Relaxed crystal structures

Y6SbP4 (Cmcm), relaxed in r2SCAN+rVV10:
{"group": "Cmcm", "cell": {"a": 4.051, "b": 13.216, "c": 20.286}, "sites": [["Y", "4a", 0, 0, 0], ["Y", "4c", 0, 0.1654, 0.25], ["Y", "8f", 0, 0.2718, 0.5814], ["Y", "8f", 0, 0.4611, 0.159], ["Sb", "4c", 0, 0.8379, 0.25], ["P", "8f", 0, 0.0937, 0.1248], ["P", "8f", 0, 0.3629, 0.0421]]}

Fe2Zn3 (I4/mmm), relaxed in r2SCAN+rVV10:
{"group": "I4/mmm", "cell": {"a": 2.556, "c": 19.42}, "sites": [["Fe", "4e", 0, 0, 0.4008], ["Zn", "2a", 0, 0, 0], ["Zn", "4e", 0, 0, 0.1971]]}

Fe2Zn3 (I4/mmm), relaxed in r2SCAN+rVV10:
{"group": "I4/mmm", "cell": {"a": 2.995, "c": 14.425}, "sites": [["Zn", "2a", 0, 0, 0], ["Zn", "4e", 0, 0, 0.3915], ["Fe", "4e", 0, 0, 0.2083]]}

MnCo5Ga2 (I4/mmm), relaxed in r2SCAN+rVV10:
{"group": "I4/mmm", "cell": {"a": 4.047, "c": 11.228}, "sites": [["Mn", "2a", 0, 0, 0], ["Co", "2b", 0, 0, 0.5], ["Co", "8g", 0, 0.5, 0.1213], ["Ga", "4e", 0, 0, 0.2493]]}

CrPt (P4/mmm), relaxed in r2SCAN+rVV10:
{"group": "P4/mmm", "cell": {"a": 2.729, "c": 3.797}, "sites": [["Cr", "1a", 0, 0, 0], ["Pt", "1d", 0.5, 0.5, 0.5]]}

MnFeP2 (Pmc21), relaxed in r2SCAN+rVV10:
{"group": "Pmc2_1", "cell": {"a": 3.156, "b": 5.778, "c": 5.15}, "sites": [["Mn", "2a", 0, 0.0462, 0], ["Fe", "2b", 0.5, 0.4449, -0.0051], ["P", "2a", 0, 0.3272, 0.6892], ["P", "2b", 0.5, 0.186, 0.3107]]}
